Relaxed structures from a DFT study of As on Al's site in GaAl7N8 (Cm)

They can include metastable forms and reference structures, such as a clean host or a free molecule. Learned potentials proposed many of the starting structures, and made any amorphous part.

A periodic cell (Al27AsGa4N32, charge +2), relaxed in r2SCAN:
64
Lattice="-5.0094 -6.2314 -5.3961 5.0094 -6.2314 5.3961 -5.0098 -6.2314 5.3975" pbc="T T T"
Al -5.026 -7.833 -2.725
Al -7.52 -9.358 -1.803
N -4.382 -9.334 -1.83
Al -2.485 -9.347 -1.805
N -4.43 -6.169 -1.84
Al -2.45 -6.229 -1.807
Al -2.427 -3.117 -1.801
N -6.916 -12.461 0.007
N -6.975 -9.35 0.003
Ga -5.017 -9.343 0
N -1.898 -9.346 0.008
N -1.962 -6.23 -0.008
Ga -0.004 -6.22 -0.001
N -1.904 -3.116 -0.002
Ga -0.026 -0.05 -0.028
Al -2.52 -10.9 0.849
Al -7.455 -10.91 0.908
N -4.392 -10.936 0.927
Al -2.508 -7.787 0.9
N 0.614 -7.817 0.919
N -4.4 -7.749 0.908
Al -2.495 -4.67 0.91
N 0.611 -4.644 0.924
N 0.614 -1.589 0.918
N 0.598 -10.878 0.983
N -6.908 -14.014 2.702
Al -5.003 -14.023 2.699
N -1.897 -14.025 2.699
N -6.902 -10.908 2.701
Al -5.001 -10.907 2.7
N -1.831 -10.903 2.697
As 0.001 -10.897 2.699
Al -5.004 -7.783 2.696
N -1.898 -7.794 2.697
Al -0.015 -7.751 2.673
N -1.893 -4.669 2.701
Al 0.005 -4.671 2.705
N 0.612 -9.401 3.526
N -4.416 -15.583 3.606
N -4.376 -12.457 3.551
Al -2.503 -12.51 3.622
N -4.409 -9.352 3.588
Al -2.526 -9.3 3.616
N -4.381 -6.226 3.568
Al -2.483 -6.221 3.596
N 0.593 -6.244 3.601
Al 2.497 -6.231 3.586
Al -5.02 -15.535 5.381
N -1.9 -12.46 5.397
Al -0.013 -12.45 5.444
Al -5.002 -9.359 5.399
Ga -0.025 -9.356 5.443
N -1.957 -9.35 5.393
Al 0.004 -6.236 5.398
N 3.053 -6.232 5.398
Al -2.502 -14.019 6.305
Al -2.513 -10.909 6.311
N 0.616 -10.932 6.32
Al -2.501 -7.784 6.304
N 0.61 -7.77 6.305
Al 2.502 -7.799 6.297
N -1.9 -14.02 8.1
N -1.899 -10.909 8.1
Al -0.002 -10.906 8.106

A periodic cell (Al27AsGa4N32), relaxed in r2SCAN:
64
Lattice="-5.0094 -6.2314 -5.3961 5.0094 -6.2314 5.3961 -5.0098 -6.2314 5.3975" pbc="T T T"
Al -4.993 -7.771 -2.7
N -4.378 -9.321 -1.857
Al -2.486 -9.341 -1.805
N -4.277 -6.227 -1.795
Al -2.359 -6.211 -1.812
Al -2.327 -3.117 -1.809
N -1.947 -12.433 0
N -1.89 -9.357 0.007
N -6.975 -9.311 -0.017
Ga -5.04 -9.31 -0.038
Al -4.986 -6.217 0.003
N -1.963 -6.226 0.032
Ga -0.026 -6.234 0.035
N -1.908 -3.098 0.039
Al -0.018 -3.086 0.037
N -4.512 -10.926 0.785
Al -7.361 -10.899 0.92
Al -2.628 -10.89 0.868
N 0.745 -10.866 0.917
Al -2.497 -7.8 0.912
N 0.616 -7.827 0.93
N -4.392 -7.747 0.916
Al -2.505 -4.658 0.914
N 0.62 -4.63 0.918
N 0.614 -1.558 0.932
Al -5.028 -14.052 2.691
N -6.908 -14.037 2.681
N -1.888 -13.983 2.709
N -6.775 -10.9 2.702
Al -4.748 -10.898 2.696
N -2.689 -10.884 2.693
As 0.038 -10.892 2.699
N -1.887 -7.809 2.71
Al 0.017 -7.794 2.692
Al -5.028 -7.736 2.695
N -1.889 -4.658 2.705
Al 0.011 -4.66 2.7
N -4.411 -15.592 3.591
Al -2.508 -15.562 3.585
N -4.495 -12.565 3.62
Al -2.611 -12.468 3.606
Al -2.638 -9.309 3.605
N 0.764 -9.338 3.56
N -4.378 -6.196 3.553
Al -2.483 -6.224 3.588
N 0.595 -6.241 3.572
Al 2.497 -6.216 3.586
N -4.531 -9.227 3.658
Al -4.985 -15.568 5.392
N -1.888 -12.446 5.37
N -1.948 -9.339 5.368
Ga 0.006 -9.34 5.389
N -1.91 -6.251 5.381
Ga -5.001 -6.22 5.386
Al -0.022 -6.247 5.358
Al -2.504 -13.995 6.292
Al -2.497 -10.897 6.282
N 0.609 -10.922 6.314
Al -2.506 -7.785 6.294
N 0.615 -7.75 6.307
Al 2.51 -7.763 6.308
N -1.899 -13.975 8.077
N -1.902 -10.898 8.085
Al -0.005 -10.895 8.092

A periodic cell (Al27AsGa4N32, charge -2), relaxed in r2SCAN:
64
Lattice="-5.0094 -6.2314 -5.3961 5.0094 -6.2314 5.3961 -5.0098 -6.2314 5.3975" pbc="T T T"
Ga -4.992 -6.217 -5.377
Al -4.972 -7.783 -2.658
N -4.399 -9.409 -1.882
Al -2.519 -9.325 -1.838
Al -2.446 -6.257 -1.79
Al -2.338 -3.126 -1.789
N -4.197 -6.578 -1.597
Ga -5.016 -9.301 -0.052
N -1.953 -12.426 -0.001
N -6.95 -9.31 -0.011
N -1.946 -9.324 -0.043
Al -4.963 -6.256 -0.015
Ga 0 -6.225 0.017
Al -0.016 -9.325 0.053
N -1.916 -6.209 0.052
N -1.882 -3.098 0.06
Al -0.002 -3.091 0.054
N -4.514 -10.937 0.789
Al -2.631 -10.863 0.847
Al -7.375 -10.907 0.926
Al -2.53 -7.773 0.897
N 0.654 -7.786 0.907
Al -2.503 -4.661 0.916
N 0.637 -4.63 0.917
N 0.624 -1.57 0.941
N -4.409 -7.781 0.987
As -0.193 -10.445 2.468
N -6.87 -14.052 2.649
Al -5.011 -14.047 2.697
N -1.887 -13.998 2.708
N -6.792 -10.922 2.718
Al -4.765 -10.915 2.698
N -2.677 -10.882 2.679
Al -0.027 -7.862 2.652
Al -5.025 -7.748 2.729
N -1.945 -7.75 2.708
N -1.905 -4.651 2.71
Al -0.005 -4.703 2.687
N -4.421 -15.582 3.602
Al -2.52 -15.557 3.601
N -4.452 -12.561 3.612
Al -2.548 -12.458 3.597
Al -2.626 -9.29 3.579
N 0.579 -6.262 3.551
N -4.395 -6.199 3.569
Al -2.507 -6.203 3.597
Al 2.478 -6.229 3.577
N -4.523 -9.251 3.674
N 0.824 -9.201 3.655
Al -0.011 -6.26 5.342
N -1.879 -12.443 5.378
Ga 0.031 -9.354 5.387
N -1.937 -9.341 5.352
N -1.894 -6.255 5.375
N -4.227 -17.097 6.174
Al -2.484 -13.994 6.297
Al -2.483 -10.899 6.276
N 0.613 -10.938 6.329
Al -2.494 -7.783 6.29
Al 2.516 -7.763 6.314
N 0.629 -7.747 6.317
N -1.883 -13.983 8.087
N -1.902 -10.904 8.081
Al -0.007 -10.891 8.107

A periodic cell (Al27AsGa4N32, charge -4), relaxed in r2SCAN:
64
Lattice="-5.0094 -6.2314 -5.3961 5.0094 -6.2314 5.3961 -5.0098 -6.2314 5.3975" pbc="T T T"
Al -5.064 -7.682 -2.7
N -4.395 -9.328 -1.905
Al -2.505 -9.326 -1.83
Al -2.345 -6.234 -1.797
Al -2.392 -3.115 -1.788
N -4.108 -6.529 -1.616
Ga -5.006 -9.296 -0.071
N -1.908 -9.355 -0.021
N -6.917 -9.311 -0.019
Al 0.001 -3.086 0.045
Ga -0.001 -12.41 0.06
N -1.883 -6.237 0.057
N -1.861 -3.154 0.059
N -4.499 -10.937 0.752
Al -2.597 -10.91 0.84
Al -7.412 -10.919 0.886
N 0.602 -7.861 0.932
N -4.381 -7.764 0.933
Al -2.502 -7.8 0.906
Al -2.506 -4.691 0.917
N 0.623 -4.631 0.924
N 0.628 -1.572 0.935
N -2.72 -10.829 2.637
N -1.977 -14.141 2.689
N -6.851 -14.048 2.672
Al -4.986 -14.03 2.678
N -6.777 -10.909 2.695
Al -4.73 -10.899 2.678
Al -5.015 -7.768 2.686
N -1.894 -7.807 2.711
Al 0.024 -7.802 2.717
N -1.917 -4.703 2.719
Al -0.02 -4.64 2.687
As -0.446 -11.362 2.969
N -4.454 -15.573 3.538
N -4.4 -6.251 3.518
N 0.581 -6.167 3.53
Al -2.57 -15.631 3.62
N -4.425 -12.547 3.62
Al -2.456 -12.479 3.587
Al -2.596 -9.319 3.608
Al 2.472 -6.271 3.57
Al -2.525 -6.247 3.619
N -4.509 -9.243 3.673
N 0.896 -8.93 3.773
Al -0.033 -12.436 5.335
Ga -0.001 -9.397 5.299
Al 0.007 -6.277 5.331
Al -4.987 -15.612 5.371
Ga -4.972 -12.483 5.431
N -1.98 -9.363 5.399
N -1.863 -6.302 5.375
N 3.025 -6.254 5.373
N -1.974 -12.513 5.49
N -4.126 -17.088 5.848
Al -2.519 -14.062 6.33
Al -2.504 -10.927 6.31
N 0.614 -10.946 6.324
Al -2.494 -7.793 6.312
Al 2.466 -7.831 6.29
N 0.599 -7.742 6.33
N -1.855 -14.003 8.07
N -1.906 -10.912 8.106
Al -0.004 -10.92 8.099

A periodic cell (Al27AsGa4N32, charge -3, atomic moments summing to 0.6 μB), relaxed in r2SCAN:
64
Lattice="-5.0094 -6.2314 -5.3961 5.0094 -6.2314 5.3961 -5.0098 -6.2314 5.3975" pbc="T T T"
Al -5.046 -7.718 -2.714
N -4.395 -9.336 -1.896
Al -2.505 -9.334 -1.83
Al -2.352 -6.237 -1.792
Al -2.395 -3.104 -1.796
N -4.14 -6.526 -1.61
Ga -5.019 -9.308 -0.065
N -1.909 -9.357 -0.02
N -6.942 -9.325 -0.023
Al -4.996 -6.233 -0.001
Ga 0.025 -6.242 0.027
Al 0.005 -3.094 0.037
Ga -0.006 -12.425 0.056
N -1.896 -6.238 0.054
N -1.864 -3.14 0.051
N -4.505 -10.935 0.769
Al -2.612 -10.912 0.829
Al -7.436 -10.912 0.911
N -4.377 -7.779 0.947
Al -2.495 -7.805 0.91
N 0.613 -7.837 0.924
Al -2.501 -4.682 0.91
N 0.633 -4.635 0.917
N 0.635 -1.583 0.927
N -2.682 -10.845 2.64
N -1.963 -14.109 2.689
N -6.862 -14.05 2.675
Al -4.995 -14.043 2.685
N -6.788 -10.908 2.703
Al -4.756 -10.897 2.679
Al -5.012 -7.76 2.702
N -1.888 -7.809 2.709
Al 0.031 -7.791 2.712
N -1.91 -4.693 2.709
Al -0.011 -4.648 2.683
As -0.385 -11.419 2.91
N -4.387 -6.232 3.544
N 0.581 -6.173 3.543
N -4.439 -15.59 3.567
Al -2.55 -15.617 3.602
N -4.438 -12.546 3.609
Al -2.509 -12.483 3.56
Al -2.594 -9.32 3.606
Al 2.474 -6.26 3.565
Al -2.505 -6.247 3.604
N -4.505 -9.249 3.664
N 0.87 -8.984 3.727
Ga 0.013 -9.38 5.304
Al -0.007 -6.268 5.34
Al -4.991 -15.595 5.388
N -1.924 -12.493 5.418
N -1.961 -9.357 5.385
N -1.888 -6.275 5.379
N 3.025 -6.247 5.367
N -4.225 -17.08 6.055
Al -2.509 -14.043 6.304
Al -2.491 -10.919 6.286
N 0.618 -10.941 6.325
Al -2.491 -7.795 6.304
Al 2.47 -7.817 6.283
N 0.597 -7.746 6.329
N -1.856 -13.988 8.054
N -1.903 -10.913 8.089
Al -0.004 -10.917 8.099

A periodic cell (Al27AsGa4N32, charge -1, atomic moments summing to 0.6 μB), relaxed in r2SCAN:
64
Lattice="-5.0094 -6.2314 -5.3961 5.0094 -6.2314 5.3961 -5.0098 -6.2314 5.3975" pbc="T T T"
Al -4.985 -7.77 -2.673
N -4.387 -9.364 -1.865
Al -2.502 -9.337 -1.821
Al -2.447 -6.232 -1.802
Al -2.33 -3.121 -1.797
N -4.278 -6.401 -1.694
Ga -10.002 -12.454 0.003
N -1.946 -12.43 0.003
N -6.958 -9.311 -0.015
Ga -5.024 -9.307 -0.04
N -1.915 -9.345 -0.016
Al -4.979 -6.241 -0.012
N -1.946 -6.223 0.038
Ga -0.021 -6.229 0.024
N -1.893 -3.1 0.05
Al -0.008 -3.091 0.047
N -4.508 -10.932 0.799
Al -7.363 -10.905 0.919
Al -2.623 -10.88 0.869
Al -2.509 -7.791 0.909
N 0.629 -7.809 0.922
Al -2.506 -4.663 0.913
N 0.627 -4.632 0.92
N 0.619 -1.566 0.937
N -4.394 -7.765 0.952
As -0.099 -10.577 2.524
N -6.896 -14.042 2.671
Al -5.026 -14.047 2.692
N -1.892 -14.002 2.708
N -6.791 -10.915 2.712
Al -4.764 -10.915 2.704
N -2.655 -10.902 2.7
N -1.909 -7.786 2.713
Al 0.001 -7.802 2.68
Al -5.021 -7.746 2.709
N -1.896 -4.66 2.706
Al 0.004 -4.675 2.696
N -4.415 -15.587 3.586
Al -2.513 -15.565 3.59
N -4.472 -12.567 3.619
Al -2.58 -12.482 3.611
Al -2.627 -9.309 3.596
N 0.801 -9.239 3.612
N -4.383 -6.202 3.559
Al -2.492 -6.218 3.593
N 0.594 -6.239 3.567
Al 2.495 -6.221 3.585
N -4.522 -9.247 3.664
Al -5.003 -15.555 5.397
N -1.892 -12.452 5.385
N -1.941 -9.343 5.364
Ga 0.02 -9.347 5.39
N -1.897 -6.256 5.377
Al -0.012 -6.253 5.355
N -4.234 -17.087 6.207
Al -2.495 -14 6.3
Al -2.491 -10.903 6.282
N 0.611 -10.932 6.319
Al -2.5 -7.786 6.295
Al 2.514 -7.765 6.314
N 0.622 -7.749 6.313
N -1.887 -13.98 8.085
N -1.899 -10.902 8.085
Al -0.003 -10.897 8.095

A periodic cell (Al27AsGa4N32, charge +1, atomic moments summing to 0.7 μB), relaxed in r2SCAN:
64
Lattice="-5.0094 -6.2314 -5.3961 5.0094 -6.2314 5.3961 -5.0098 -6.2314 5.3975" pbc="T T T"
Al -5.015 -7.832 -2.707
N -4.382 -9.356 -1.84
Al -2.489 -9.34 -1.815
Al -2.458 -6.247 -1.796
Al -2.44 -3.091 -1.799
N -4.364 -6.335 -1.749
N -6.919 -12.454 -0.003
N -1.966 -12.446 -0.007
N -6.976 -9.332 -0.006
Ga -5.021 -9.332 -0.008
N -1.907 -9.334 -0.006
Al -5.012 -6.239 0.039
N -1.951 -6.221 0.006
Ga -0.001 -6.211 0
N -1.902 -3.101 0.004
Al 0.002 -3.109 0.007
Al -7.471 -10.896 0.897
N -4.42 -10.929 0.918
Al -2.541 -10.884 0.856
N 0.621 -10.85 0.887
N -4.394 -7.758 0.934
Al -2.505 -7.781 0.901
N 0.614 -7.81 0.916
Al -2.498 -4.658 0.902
N 0.617 -4.627 0.923
N 0.614 -1.576 0.92
N -6.895 -14.018 2.689
Al -5.003 -14.011 2.689
N -1.899 -14.01 2.696
N -6.929 -10.902 2.704
Al -5.017 -10.894 2.697
N -1.971 -10.877 2.681
As 0.004 -10.898 2.717
Al -5.011 -7.774 2.7
N -1.902 -7.78 2.698
Al -0.013 -7.733 2.679
N -1.901 -4.657 2.696
Al -0.002 -4.666 2.698
N -4.398 -12.45 3.55
N -4.415 -15.567 3.585
Al -2.514 -15.571 3.587
Al -2.517 -12.478 3.603
N -4.441 -9.336 3.599
Al -2.55 -9.298 3.601
N 0.65 -9.267 3.569
N -4.384 -6.217 3.551
Al -2.491 -6.213 3.591
N 0.59 -6.215 3.595
Al 2.492 -6.217 3.58
Al -5.02 -15.532 5.366
N -1.903 -12.448 5.386
N -1.965 -9.336 5.383
Ga -0.018 -9.328 5.424
Al -0.004 -6.224 5.389
Al -2.502 -14.004 6.298
Al -2.503 -10.896 6.3
N 0.615 -10.928 6.306
Al -2.502 -7.773 6.299
Al 2.505 -7.779 6.296
N 0.616 -7.74 6.311
N -1.897 -13.998 8.09
N -1.895 -10.899 8.091
Al 0.001 -10.894 8.091
Ga -0.022 -12.478 10.766

A periodic cell (Al27AsGa4N32, charge -1, atomic moments summing to 0.6 μB), relaxed in r2SCAN:
64
Lattice="-5.0094 -6.2314 -5.3961 5.0094 -6.2314 5.3961 -5.0098 -6.2314 5.3975" pbc="T T T"
Ga -5.006 -6.231 -5.391
Al -5.116 -7.806 -2.716
As -2.613 -6.23 -2.193
N -4.367 -9.312 -1.85
Al -7.535 -9.376 -1.794
Al -2.463 -9.333 -1.797
Al -2.462 -3.129 -1.796
N -6.964 -9.344 -0.001
Ga -5.013 -9.328 -0.008
N -1.899 -9.328 -0.009
Al 0.002 -9.343 0.002
N -1.898 -3.133 -0.008
N -1.838 -6.23 0.168
Al -7.511 -10.926 0.898
N -4.386 -10.932 0.874
Al -2.513 -10.883 0.866
N 0.603 -10.868 0.926
N -4.389 -7.751 0.927
Al -2.481 -7.774 0.914
N 0.615 -7.848 0.936
Al -2.482 -4.688 0.914
N 0.615 -4.614 0.937
N 0.603 -1.595 0.926
N -6.734 -14.113 2.631
N -1.996 -14.118 2.641
N -6.734 -10.811 2.63
N -1.996 -10.808 2.641
Al -4.856 -14.014 2.7
Al -4.857 -10.912 2.701
Al -0.107 -10.886 2.68
Al -5.005 -7.787 2.704
N -1.887 -7.792 2.726
Al 0.006 -7.802 2.7
N -1.887 -4.669 2.725
Al 0.006 -4.661 2.701
N 0.644 -9.382 3.547
N -4.407 -15.606 3.614
N -4.261 -12.463 3.566
Al -2.245 -12.463 3.618
N -0.151 -12.462 3.623
N -4.406 -9.318 3.612
Al -2.525 -9.318 3.602
N -4.379 -6.231 3.561
Al -2.48 -6.231 3.585
N 0.605 -6.232 3.58
Al 2.507 -6.231 3.589
Ga -4.96 -12.463 5.383
Al -0.085 -12.462 5.447
Al -5.007 -9.351 5.398
Ga -0.004 -9.365 5.389
N -1.955 -9.349 5.395
N -1.888 -6.231 5.374
Al 0.011 -6.231 5.378
N 3.062 -6.231 5.391
N -1.986 -12.462 5.536
Al -2.524 -14.036 6.335
Al -2.524 -10.889 6.335
N 0.62 -10.943 6.324
Al -2.502 -7.768 6.295
N 0.624 -7.76 6.27
Al 2.496 -7.81 6.262
N -1.892 -14.025 8.122
N -1.893 -10.899 8.122
Al 0.004 -10.906 8.102

A periodic cell (Al27AsGa4N32, charge -1, atomic moments summing to 0.6 μB), relaxed in r2SCAN:
64
Lattice="-5.0094 -6.2314 -5.3961 5.0094 -6.2314 5.3961 -5.0098 -6.2314 5.3975" pbc="T T T"
Ga -4.998 -6.216 -5.369
Al -5.083 -7.791 -2.683
As -2.63 -6.219 -2.205
Al -2.467 -9.358 -1.779
N -4.371 -9.315 -1.824
Al -2.469 -3.075 -1.774
N -4.853 -6.212 -1.748
N -6.893 -12.447 0.004
Al -4.996 -12.448 0.014
N -1.941 -12.446 0.021
N -6.962 -9.321 0.012
Ga -5.016 -9.325 0.018
N -1.897 -9.326 0.02
Al 0.008 -9.324 0.021
Ga -0.001 -6.219 0.016
N -1.896 -3.104 0.024
Al 0.009 -3.11 0.022
N -1.88 -6.215 0.217
Al -7.512 -10.897 0.922
N -4.374 -10.92 0.909
Al -2.501 -10.879 0.905
N 0.601 -10.848 0.949
Al -2.494 -7.771 0.942
Al -2.493 -4.66 0.943
N 0.6 -1.584 0.947
N 0.622 -7.822 0.953
N -4.398 -7.746 0.957
N 0.621 -4.614 0.952
N -6.74 -14.225 2.612
N -6.751 -10.685 2.624
Al -4.906 -14.027 2.713
N -1.96 -14.049 2.696
Al -4.91 -10.871 2.715
Al -0.076 -10.869 2.712
N -1.962 -10.846 2.696
Al -5.004 -7.772 2.734
N -1.885 -7.789 2.746
Al 0.006 -7.778 2.721
Al 0.007 -4.652 2.72
N -1.885 -4.641 2.747
N -4.389 -15.589 3.638
Al -2.512 -15.577 3.626
N -4.34 -12.448 3.579
Al -2.4 -12.448 3.635
N -4.392 -9.307 3.637
Al -2.514 -9.316 3.624
N 0.638 -9.347 3.573
N -4.369 -6.216 3.585
Al -2.471 -6.216 3.607
N 0.6 -6.215 3.61
Al 2.501 -6.216 3.619
N -1.954 -9.344 5.404
Ga -0.008 -9.341 5.414
N -1.954 -12.448 5.487
Al -0.048 -12.448 5.465
Al -2.511 -14.012 6.345
Al -2.511 -10.883 6.344
Al -2.502 -7.766 6.318
Al 2.509 -7.782 6.3
N 0.637 -7.744 6.302
N 0.612 -10.918 6.353
N -1.892 -13.979 8.136
N -1.891 -10.919 8.134
Al 0.005 -10.891 8.131

A periodic cell (Al27AsGa4N32, charge -2), relaxed in r2SCAN:
64
Lattice="-5.0094 -6.2314 -5.3961 5.0094 -6.2314 5.3961 -5.0098 -6.2314 5.3975" pbc="T T T"
Al -5.121 -7.797 -2.731
As -2.694 -6.214 -2.328
N -4.373 -9.299 -1.851
Al -2.467 -9.312 -1.795
Al -2.465 -3.123 -1.795
N -1.957 -12.45 -0.004
Ga -0.004 -12.451 0
N -6.968 -9.337 0.013
Ga -5.023 -9.324 -0.006
N -1.908 -9.311 -0.003
Al -0.007 -9.313 -0.006
N -1.908 -3.124 -0.003
Al -0.007 -3.123 -0.006
N -1.769 -6.219 0.392
Al -7.537 -10.957 0.928
N -4.38 -10.923 0.877
Al -2.513 -10.868 0.87
N 0.568 -10.841 0.899
Al -2.474 -7.757 0.941
N 0.638 -7.848 0.943
N -4.39 -7.742 0.93
Al -2.474 -4.68 0.939
N 0.638 -4.589 0.941
N 0.569 -1.597 0.901
N -6.73 -14.153 2.609
N -2.003 -14.101 2.649
N -2.002 -10.799 2.649
N -6.726 -10.741 2.608
Al -4.881 -13.996 2.703
Al -4.879 -10.901 2.704
Al -0.11 -10.873 2.665
Al -5.003 -7.777 2.709
Al -0.006 -7.788 2.693
Al -0.006 -4.649 2.692
N -1.893 -7.812 2.762
N -1.893 -4.624 2.761
N 0.637 -9.37 3.545
N -4.408 -15.586 3.612
Al -2.531 -15.582 3.627
N -0.153 -12.451 3.606
N -4.273 -12.449 3.578
Al -2.257 -12.45 3.621
N -4.406 -9.31 3.614
Al -2.53 -9.317 3.628
N -4.375 -6.217 3.555
Al -2.468 -6.218 3.571
N 0.603 -6.218 3.574
Al 2.501 -6.217 3.591
N -1.876 -6.217 5.345
Ga -4.978 -12.45 5.412
Al -0.056 -12.449 5.43
N -1.958 -9.33 5.411
Ga -0.012 -9.344 5.391
Al 0.006 -6.215 5.373
N -1.969 -12.45 5.537
Al -2.512 -14.03 6.343
Al -2.512 -10.871 6.343
N 0.619 -10.925 6.326
Al 2.494 -7.8 6.267
Al -2.527 -7.711 6.322
N 0.626 -7.741 6.272
N -1.888 -14.004 8.134
N -1.888 -10.893 8.133
Al 0.007 -10.889 8.105

A periodic cell (Al27AsGa4N32, charge -3, atomic moments summing to 0.6 μB), relaxed in r2SCAN:
64
Lattice="-5.0094 -6.2314 -5.3961 5.0094 -6.2314 5.3961 -5.0098 -6.2314 5.3975" pbc="T T T"
Al -5.124 -7.826 -2.704
N -4.428 -9.341 -1.838
Al -2.515 -9.22 -1.786
Al -2.489 -3.175 -1.821
As -2.915 -6.35 -1.268
N -6.99 -9.301 -0.061
N -1.948 -12.455 0.011
Ga -0.001 -12.455 0.026
Ga -5.054 -9.343 0.016
N -1.889 -9.332 0.008
Al 0.006 -9.332 0.016
N -1.902 -3.129 -0.005
Al 0.003 -3.118 0.019
N -1.703 -6.219 0.325
Al -7.488 -10.866 0.908
N -4.367 -10.944 0.855
Al -2.514 -10.874 0.869
N 0.617 -10.868 0.941
Al -2.551 -7.777 0.878
Al -2.517 -4.671 0.908
N 0.608 -1.582 0.946
N -4.473 -7.793 1.017
N 0.641 -7.848 0.955
N 0.639 -4.595 0.964
N -6.726 -14.236 2.519
N -6.679 -10.548 2.462
N -2.015 -14.124 2.613
N -1.995 -10.786 2.631
Al -4.943 -14.004 2.687
Al -4.94 -10.878 2.679
Al -0.086 -10.876 2.694
N -1.919 -7.783 2.717
Al -0.024 -7.791 2.702
N -1.922 -4.665 2.724
Al -0.027 -4.665 2.708
Al -5.076 -7.808 2.767
N -4.277 -12.446 3.547
N -4.418 -15.59 3.631
Al -2.553 -15.59 3.579
Al -2.256 -12.453 3.59
N -0.237 -12.466 3.561
N 0.603 -9.353 3.557
Al -2.538 -9.314 3.591
N -4.409 -6.223 3.582
Al -2.513 -6.228 3.586
N 0.561 -6.225 3.591
Al 2.465 -6.201 3.616
N -4.398 -9.314 3.657
Al -0.041 -12.482 5.428
Ga -4.861 -12.449 5.389
N -1.963 -9.358 5.366
Ga -0.026 -9.353 5.4
N -1.924 -6.217 5.383
Al -0.02 -6.225 5.39
N -1.982 -12.449 5.53
Al 2.482 -7.805 6.249
Al -2.487 -7.786 6.306
N 0.624 -7.748 6.257
Al -2.496 -14.033 6.362
Al -2.501 -10.87 6.362
N 0.573 -10.92 6.377
Al -0.055 -10.883 8.144
N -1.948 -13.968 8.171
N -1.94 -10.888 8.165

A periodic cell (Al55AsGa8N64, charge +2), relaxed in r2SCAN:
128
Lattice="-10.0192 -6.2314 0.0014 10.0192 -6.2314 -0.0014 -0.0004 -6.2314 10.7936" pbc="T T T"
N -1.898 -9.351 0.006
N 3.06 -9.35 0.011
N -6.905 -6.231 0.003
N -1.958 -6.232 -0.001
N 3.111 -6.232 0.003
Al 5.019 -6.231 0
N 8.066 -6.232 0
N -1.898 -3.113 0.006
N 3.06 -3.113 0.011
Al -2.502 -10.904 0.903
N 0.621 -10.875 0.923
Al 2.494 -10.915 0.853
Al -7.525 -7.778 0.855
N -4.398 -7.757 0.926
Al -2.494 -7.795 0.901
N 0.612 -7.822 0.925
Al 2.502 -7.782 0.902
N 5.626 -7.756 0.926
Al 7.517 -7.791 0.902
N -4.397 -4.705 0.926
Al -2.494 -4.669 0.901
Al 2.502 -4.681 0.902
N 5.626 -4.706 0.925
N 0.612 -4.64 0.925
N 0.62 -1.587 0.923
N 3.103 -10.965 2.736
N -1.886 -10.912 2.707
Al -0.012 -10.859 2.673
Al -4.937 -7.786 2.703
N -1.901 -7.8 2.702
Al 0 -7.783 2.697
N 3.112 -7.799 2.698
Al 5.013 -7.786 2.698
N 8.133 -7.783 2.706
N -6.918 -7.727 2.738
Al -4.936 -4.678 2.703
N -1.901 -4.664 2.702
Al 0 -4.68 2.698
N 3.112 -4.665 2.698
Al 5.014 -4.677 2.697
Al -0.012 -1.605 2.673
Al -2.504 -12.463 3.6
N 0.663 -12.463 3.595
As 2.499 -12.461 3.595
Al -7.517 -9.388 3.63
Al -2.511 -9.352 3.598
N -4.423 -9.346 3.598
N 0.625 -9.349 3.563
Al 2.501 -9.306 3.629
N 5.597 -9.348 3.597
Al 7.509 -9.343 3.596
N -4.37 -6.232 3.565
Al -2.458 -6.232 3.599
N 0.592 -6.232 3.6
Al 2.495 -6.232 3.592
N 5.629 -6.232 3.561
N 0.626 -3.114 3.563
N 3.05 -12.463 5.33
N -1.889 -12.463 5.389
Al -4.999 -9.354 5.404
Ga 10.005 -9.355 5.403
N -6.91 -9.348 5.4
N -1.96 -9.349 5.395
Ga -0.014 -9.338 5.404
N 3.109 -9.346 5.399
Al 5.02 -9.339 5.403
N 8.059 -9.345 5.394
Ga -4.934 -6.231 5.401
N -1.906 -6.231 5.403
Al 0.004 -6.231 5.403
N 3.05 -6.231 5.39
Ga 5.003 -6.231 5.399
Al -0.009 -12.463 5.453
Al 2.496 -14.068 6.321
Al -2.502 -14.018 6.307
N 0.621 -13.99 6.317
Al -7.51 -10.911 6.313
N -4.393 -10.874 6.321
Al -2.502 -10.907 6.307
N 0.621 -10.935 6.317
Al 2.496 -10.858 6.322
N 5.623 -10.871 6.319
Al 7.528 -10.906 6.31
N -4.397 -7.822 6.32
Al -2.491 -7.788 6.311
N 0.617 -7.757 6.321
Al 2.509 -7.783 6.312
N 5.627 -7.818 6.32
N 0.617 -4.705 6.321
Al -5.002 -14.021 8.102
N -1.892 -14.016 8.095
Al 0.004 -14.021 8.109
N 3.119 -14.015 8.086
Al -10.015 -10.907 8.102
N -6.903 -10.897 8.101
Al -5.002 -10.904 8.102
N -1.892 -10.91 8.095
Al 0.004 -10.905 8.108
N 3.118 -10.91 8.087
Al 5.021 -10.903 8.105
N 8.125 -10.908 8.099
Al -4.998 -7.791 8.106
N -1.895 -7.786 8.1
Al 0.004 -7.787 8.101
N 3.116 -7.798 8.099
Al -2.481 -15.578 8.995
N 0.603 -15.58 8.993
Al 2.504 -15.576 8.991
Al -7.489 -12.463 8.983
N -4.411 -12.463 8.996
Al -2.507 -12.463 8.989
N 0.628 -12.463 8.957
Al 2.521 -12.463 8.997
N 5.607 -12.463 8.993
Al 7.511 -12.463 8.99
N -4.378 -9.347 8.958
Al -2.481 -9.348 8.995
N 0.602 -9.346 8.994
Al 2.504 -9.349 8.992
N 5.641 -9.346 8.957
N 0.635 -6.231 8.958
Al 0.005 -15.571 10.787
Al -4.994 -12.463 10.789
Ga -0.004 -12.463 10.791
Al 0.005 -9.354 10.787
Ga 5.017 -9.352 10.789
Ga -5.002 -9.342 10.79
Ga -0.011 -6.231 10.78
